Relaxed structures from a DFT study of these cases:
- interstitial F in ZrSi2 (Cmcm)
- F on Zr's site in ZrSi2 (Cmcm)
- off-center F on Si's site in ZrSi2 (Cmcm)

They can include metastable forms and reference structures, such as a clean host or a free molecule. Learned potentials proposed many of the starting structures, and made any amorphous part.

A periodic cell (FSi143Zr72), relaxed in r2SCAN:
216
Lattice="-11.0661 0 10.9963 -11.0661 0 -10.9963 0 -14.8708 10.9963" pbc="T T T"
Si -9.226 -0.764 -8.251
Si -12.91 -0.77 -8.225
Si -12.91 -3.71 -6.414
Si -9.218 -3.709 -6.415
Zr -11.062 -1.572 -6.409
Si -11.063 -8.194 -4.584
Zr -12.91 -5.856 -4.581
Zr -9.218 -5.855 -4.582
Si -11.064 -3.72 -4.58
Si -16.61 -0.765 -4.579
Si -12.91 -0.77 -4.575
Si -9.211 -0.765 -4.579
Si -5.513 -0.781 -4.584
Si -11.069 -11.113 -2.734
Si -11.061 -6.658 -2.748
Si -12.91 -3.711 -2.75
Si -9.215 -3.709 -2.748
Zr -14.759 -1.572 -2.75
Zr -11.062 -1.572 -2.75
Zr -7.363 -1.571 -2.75
Si -1.844 -0.633 -0.984
Zr -11.076 -13.286 -0.896
Si -9.232 -11.157 -0.908
Si -14.76 -8.2 -0.914
Si -11.061 -8.2 -0.914
Si -7.376 -8.203 -0.916
Zr -16.604 -5.858 -0.918
Zr -12.91 -5.858 -0.919
Zr -9.217 -5.858 -0.918
Zr -5.531 -5.86 -0.917
Si -14.758 -3.722 -0.921
Si -11.062 -3.722 -0.921
Si -7.371 -3.719 -0.918
Si -20.296 -0.772 -0.909
Si -16.607 -0.763 -0.918
Si -12.91 -0.769 -0.919
Si -9.214 -0.763 -0.918
Si -5.525 -0.772 -0.909
Si -7.378 -11.153 0.918
Si -11.066 -11.149 0.914
Zr -12.91 -9.002 0.92
Zr -9.218 -9.009 0.921
Si -14.758 -6.667 0.916
Si -11.062 -6.667 0.916
Si -7.374 -6.668 0.916
Si -16.604 -3.713 0.913
Si -12.91 -3.716 0.912
Si -9.217 -3.713 0.913
Si -5.528 -3.709 0.915
Si -1.844 -3.713 0.913
Zr -18.445 -1.569 0.918
Zr -14.757 -1.577 0.908
Zr -11.064 -1.577 0.908
Zr -7.376 -1.569 0.918
Zr -3.671 -1.572 0.915
Zr -14.749 -13.296 2.743
Zr -11.071 -13.296 2.743
Si -12.91 -11.157 2.748
Si -18.446 -8.202 2.75
Si -14.757 -8.206 2.749
Si -11.063 -8.206 2.749
Si -7.375 -8.202 2.75
Si -3.694 -8.197 2.747
Zr -20.287 -5.856 2.749
Zr -16.603 -5.863 2.745
Zr -12.91 -5.87 2.741
Zr -9.218 -5.863 2.745
Zr -5.534 -5.856 2.749
Si -18.445 -3.719 2.747
Si -14.756 -3.732 2.738
Si -11.065 -3.732 2.738
Si -7.376 -3.719 2.747
Si -3.688 -3.718 2.748
Si -0.001 -3.718 2.748
Si -16.596 -0.759 2.749
Si -12.91 -0.787 2.725
Si -9.224 -0.759 2.749
Si -5.529 -0.764 2.746
Zr -7.372 -13.301 2.755
Si -9.219 -11.16 2.753
Zr -1.844 -5.858 2.751
Si -12.91 -14.107 4.591
Si -9.212 -14.103 4.586
Si -14.755 -11.152 4.582
Si -11.066 -11.152 4.582
Si -7.371 -11.152 4.586
Si -3.685 -11.145 4.594
Zr -16.602 -9.015 4.583
Zr -12.91 -9.012 4.583
Zr -9.218 -9.015 4.583
Zr -5.533 -9.008 4.58
Si -18.444 -6.668 4.581
Si -14.756 -6.67 4.579
Si -11.064 -6.67 4.579
Si -7.377 -6.668 4.582
Si -3.693 -6.658 4.581
Si -16.602 -3.719 4.58
Si -12.91 -3.735 4.569
Si -9.219 -3.719 4.58
Si -5.536 -3.709 4.582
Zr -18.437 -1.569 4.581
Zr -14.747 -1.6 4.564
Zr -11.074 -1.6 4.564
Zr -7.384 -1.569 4.581
Zr -3.692 -1.572 4.588
Zr -18.475 -13.299 6.424
Zr -14.759 -13.3 6.414
Zr -11.061 -13.3 6.414
Zr -7.346 -13.299 6.424
Si -16.61 -11.164 6.417
Si -12.91 -11.162 6.415
Si -9.211 -11.164 6.417
Si -5.507 -11.164 6.414
Si -1.844 -11.057 6.376
Si -18.444 -8.203 6.414
Si -14.756 -8.207 6.413
Si -11.065 -8.207 6.413
Si -7.377 -8.203 6.414
Si -3.692 -8.194 6.413
Zr -16.599 -5.865 6.412
Zr -12.91 -5.873 6.41
Zr -9.222 -5.865 6.412
Zr -5.537 -5.855 6.415
Si -18.435 -3.721 6.416
Si -14.747 -3.732 6.409
Si -11.074 -3.732 6.409
Si -7.385 -3.721 6.416
Si -3.691 -3.72 6.416
Si -12.91 -0.881 6.398
Si -9.241 -0.781 6.412
Zr -3.596 -13.261 6.459
Si -16.612 -14.101 8.249
Si -12.91 -14.103 8.249
Si -9.209 -14.101 8.249
Si -14.757 -11.153 8.248
Si -11.064 -11.153 8.248
Si -18.45 -11.148 8.248
Si -7.371 -11.148 8.248
Zr -20.287 -9.003 8.248
Zr -16.6 -9.014 8.248
Zr -12.91 -9.014 8.248
Zr -9.221 -9.014 8.248
Zr -5.534 -9.003 8.248
Si -18.44 -6.666 8.247
Si -14.755 -6.67 8.246
Si -11.066 -6.67 8.246
Si -7.381 -6.666 8.247
Si -3.693 -6.658 8.248
Si -16.588 -3.712 8.244
Si -12.91 -3.722 8.244
Si -9.233 -3.712 8.244
Si -5.54 -3.709 8.248
Zr -14.76 -1.602 8.247
Zr -11.061 -1.602 8.247
Zr -7.392 -1.571 8.247
Si -5.465 -14.113 8.253
Si -3.686 -11.113 8.262
Zr -1.844 -8.97 8.254
Zr -18.462 -13.296 10.077
Zr -14.756 -13.299 10.082
Zr -11.064 -13.299 10.082
Zr -7.358 -13.296 10.077
Zr -3.679 -13.286 10.101
Si -16.604 -11.162 10.081
Si -12.91 -11.161 10.083
Si -9.216 -11.162 10.081
Si -5.522 -11.157 10.088
Si -1.844 -11.149 10.077
Si -14.756 -8.204 10.081
Si -11.065 -8.204 10.081
Si -7.379 -8.203 10.08
Zr -12.91 -5.87 10.081
Zr -9.224 -5.86 10.08
Si -14.745 -3.72 10.083
Si -11.076 -3.72 10.083
Si -7.384 -3.719 10.078
Si -20.293 -14.089 11.913
Si -16.598 -14.099 11.915
Si -12.91 -14.111 11.913
Si -9.222 -14.099 11.915
Si -5.528 -14.089 11.913
Si -1.844 -14.146 11.91
Si -14.753 -11.152 11.919
Si -11.068 -11.152 11.919
Si -7.377 -11.153 11.914
Si -3.689 -11.149 11.911
Zr -16.6 -9.015 11.913
Zr -12.91 -9.011 11.912
Zr -9.221 -9.015 11.913
Zr -5.537 -9.009 11.917
Si -14.755 -6.664 11.912
Si -11.065 -6.664 11.912
Si -7.381 -6.668 11.912
Si -9.227 -3.709 11.911
Zr -11.084 -1.572 11.912
Si -16.598 -11.159 13.748
Si -12.91 -11.154 13.75
Si -9.223 -11.159 13.748
Si -5.536 -11.16 13.749
Si -11.061 -8.197 13.743
Zr -14.745 -13.298 13.772
Zr -11.076 -13.298 13.772
Zr -7.383 -13.301 13.751
Si -12.91 -14.192 15.6
Si -16.574 -14.109 15.594
Si -9.247 -14.109 15.594
Si -5.542 -14.103 15.582
Si -7.383 -11.152 15.582
Si -11.069 -11.145 15.59
Zr -12.91 -8.979 15.566
Zr -9.221 -9.008 15.577
Si -11.061 -6.658 15.577
Si -9.248 -11.164 17.411
Zr -11.159 -13.261 17.455
F -12.91 -13.484 18.876
Si -9.29 -14.113 19.249

A periodic cell (FSi143Zr72), relaxed in r2SCAN:
216
Lattice="-11.0661 0 10.9963 -11.0661 0 -10.9963 0 -14.8708 10.9963" pbc="T T T"
Si -12.91 -0.737 -8.263
Si -9.217 -0.773 -8.247
Si -12.91 -3.714 -6.413
Si -9.223 -3.713 -6.415
Zr -11.068 -1.572 -6.417
Si -11.076 -8.222 -4.566
Zr -12.91 -5.853 -4.587
Zr -9.221 -5.857 -4.586
Si -11.065 -3.72 -4.584
Si -16.599 -0.775 -4.579
Si -12.91 -0.775 -4.579
Si -9.222 -0.775 -4.579
Si -5.538 -0.773 -4.583
Si -11.064 -6.649 -2.764
Si -5.528 -3.71 -2.75
Si -12.91 -3.713 -2.749
Si -9.219 -3.714 -2.749
Zr -14.755 -1.577 -2.748
Zr -11.066 -1.577 -2.748
Zr -7.376 -1.575 -2.748
Zr -10.993 -13.312 -0.916
Si -9.248 -11.155 -0.916
F -12.91 -10.294 -0.916
Si -7.367 -8.199 -0.916
Si -14.801 -8.13 -0.916
Si -11.02 -8.13 -0.916
Zr -16.608 -5.85 -0.916
Zr -12.91 -5.858 -0.916
Zr -9.213 -5.85 -0.916
Zr -5.528 -5.858 -0.916
Si -14.756 -3.722 -0.916
Si -11.064 -3.722 -0.916
Si -7.369 -3.719 -0.916
Si -3.687 -3.714 -0.916
Si -16.601 -0.765 -0.916
Si -12.91 -0.769 -0.916
Si -9.22 -0.765 -0.916
Si -20.292 -0.744 -0.916
Si -5.529 -0.744 -0.916
Si -1.844 -0.712 -0.916
Zr -12.91 -9.031 0.889
Zr -9.208 -9.007 0.913
Si -7.374 -6.67 0.921
Si -14.757 -6.649 0.931
Si -11.064 -6.649 0.931
Si -16.602 -3.714 0.917
Si -12.91 -3.713 0.916
Si -9.219 -3.714 0.917
Si -5.528 -3.71 0.918
Si -1.844 -3.705 0.918
Zr -18.445 -1.575 0.915
Zr -14.755 -1.577 0.916
Zr -11.066 -1.577 0.916
Zr -7.376 -1.575 0.915
Zr -3.685 -1.565 0.915
Si -10.988 -11.184 0.967
Si -12.91 -11.178 2.69
Si -9.233 -11.166 2.735
Si -18.447 -8.209 2.749
Si -14.745 -8.222 2.733
Si -11.076 -8.222 2.733
Si -7.374 -8.209 2.749
Si -18.445 -3.724 2.75
Si -7.376 -3.724 2.75
Si -3.686 -3.717 2.746
Si -0.002 -3.717 2.746
Si -16.599 -0.775 2.747
Si -12.91 -0.775 2.746
Si -9.222 -0.775 2.747
Si -5.538 -0.773 2.75
Zr -14.767 -13.318 2.774
Zr -11.054 -13.318 2.774
Zr -7.369 -13.302 2.753
Si -3.684 -8.205 2.754
Zr -20.292 -5.86 2.752
Zr -16.6 -5.857 2.753
Zr -12.91 -5.853 2.754
Zr -9.221 -5.857 2.753
Zr -5.529 -5.86 2.752
Zr -1.844 -5.862 2.753
Si -14.755 -3.72 2.751
Si -11.065 -3.72 2.751
Si -12.91 -14.109 4.59
Si -9.219 -14.111 4.586
Si -14.757 -11.155 4.583
Si -11.064 -11.155 4.583
Si -7.377 -11.15 4.582
Si -3.691 -11.155 4.58
Zr -16.598 -9.011 4.581
Zr -12.91 -9.021 4.565
Zr -9.223 -9.011 4.581
Zr -5.532 -9.011 4.583
Si -18.443 -6.676 4.582
Si -14.754 -6.678 4.575
Si -11.067 -6.678 4.575
Si -7.377 -6.676 4.582
Si -3.688 -6.678 4.588
Si -16.598 -3.713 4.582
Si -12.91 -3.714 4.581
Si -9.223 -3.713 4.582
Si -5.532 -3.713 4.582
Zr -18.443 -1.579 4.582
Zr -14.753 -1.572 4.585
Zr -11.068 -1.572 4.585
Zr -7.377 -1.579 4.582
Zr -3.687 -1.572 4.579
Zr -18.435 -13.302 6.41
Zr -14.756 -13.301 6.419
Zr -11.065 -13.301 6.419
Zr -7.386 -13.302 6.41
Zr -3.701 -13.318 6.39
Si -16.597 -11.158 6.412
Si -12.91 -11.163 6.413
Si -9.223 -11.158 6.412
Si -5.522 -11.166 6.429
Si -18.44 -8.209 6.414
Si -14.75 -8.205 6.41
Si -11.07 -8.205 6.41
Si -7.381 -8.209 6.414
Si -3.679 -8.222 6.43
Zr -16.595 -5.86 6.412
Zr -12.91 -5.862 6.411
Zr -9.226 -5.86 6.412
Zr -5.534 -5.857 6.411
Si -18.442 -3.724 6.414
Si -14.752 -3.717 6.418
Si -11.068 -3.717 6.418
Si -7.379 -3.724 6.414
Si -3.689 -3.72 6.412
Si -9.217 -0.773 6.414
Si -12.91 -0.737 6.43
Si -1.844 -11.178 6.473
Si -16.599 -14.106 8.248
Si -12.91 -14.107 8.248
Si -9.222 -14.106 8.248
Si -5.543 -14.101 8.237
Si -22.054 -11.184 8.197
Si -3.766 -11.184 8.197
Si -18.427 -11.149 8.244
Si -14.75 -11.149 8.249
Si -11.071 -11.149 8.249
Si -7.394 -11.149 8.244
Zr -16.591 -9.007 8.246
Zr -12.91 -9.009 8.245
Zr -9.23 -9.007 8.246
Si -18.44 -6.67 8.243
Si -14.752 -6.666 8.245
Si -11.069 -6.666 8.245
Si -7.381 -6.67 8.243
Si -3.691 -6.649 8.232
Si -12.91 -3.705 8.246
Si -9.227 -3.71 8.246
Si -5.536 -3.714 8.247
Zr -14.751 -1.565 8.249
Zr -11.07 -1.565 8.249
Zr -7.379 -1.575 8.248
Zr -20.274 -9.007 8.25
Zr -5.546 -9.007 8.25
Zr -1.844 -9.031 8.274
Zr -18.438 -13.289 10.08
Zr -14.754 -13.298 10.08
Zr -11.067 -13.298 10.08
Zr -7.382 -13.289 10.08
Zr -3.761 -13.312 10.08
Si -16.589 -11.156 10.08
Si -12.91 -11.158 10.08
Si -9.231 -11.156 10.08
Si -5.507 -11.155 10.08
Si -14.75 -8.197 10.08
Si -11.071 -8.197 10.08
Si -7.387 -8.199 10.08
Zr -12.91 -5.856 10.08
Zr -9.227 -5.858 10.08
Si -11.068 -3.714 10.08
Si -7.386 -3.719 10.08
Si -20.278 -14.101 11.923
Si -16.599 -14.106 11.912
Si -12.91 -14.107 11.912
Si -9.222 -14.106 11.912
Si -5.543 -14.101 11.923
Si -1.844 -14.005 11.892
Si -18.427 -11.149 11.916
Si -14.75 -11.149 11.911
Si -11.071 -11.149 11.911
Si -7.394 -11.149 11.916
Zr -16.591 -9.007 11.914
Zr -12.91 -9.009 11.915
Zr -9.23 -9.007 11.914
Zr -5.546 -9.007 11.91
Si -14.752 -6.666 11.915
Si -11.069 -6.666 11.915
Si -7.381 -6.67 11.917
Si -9.227 -3.71 11.914
Zr -11.07 -1.565 11.911
Si -3.766 -11.184 11.963
Zr -14.756 -13.301 13.741
Zr -11.065 -13.301 13.741
Zr -7.386 -13.302 13.75
Si -16.597 -11.158 13.748
Si -12.91 -11.163 13.747
Si -9.223 -11.158 13.748
Si -5.522 -11.166 13.731
Si -11.07 -8.205 13.75
Si -16.602 -14.111 15.574
Si -12.91 -14.109 15.57
Si -9.219 -14.111 15.574
Si -5.536 -14.111 15.582
Si -11.064 -11.155 15.576
Si -7.377 -11.15 15.578
Zr -12.91 -9.021 15.595
Zr -9.223 -9.011 15.579
Si -11.067 -6.678 15.585
Zr -11.054 -13.318 17.386
Si -9.233 -11.166 17.425
Si -9.211 -14.101 19.234
Si -12.91 -14.005 19.264
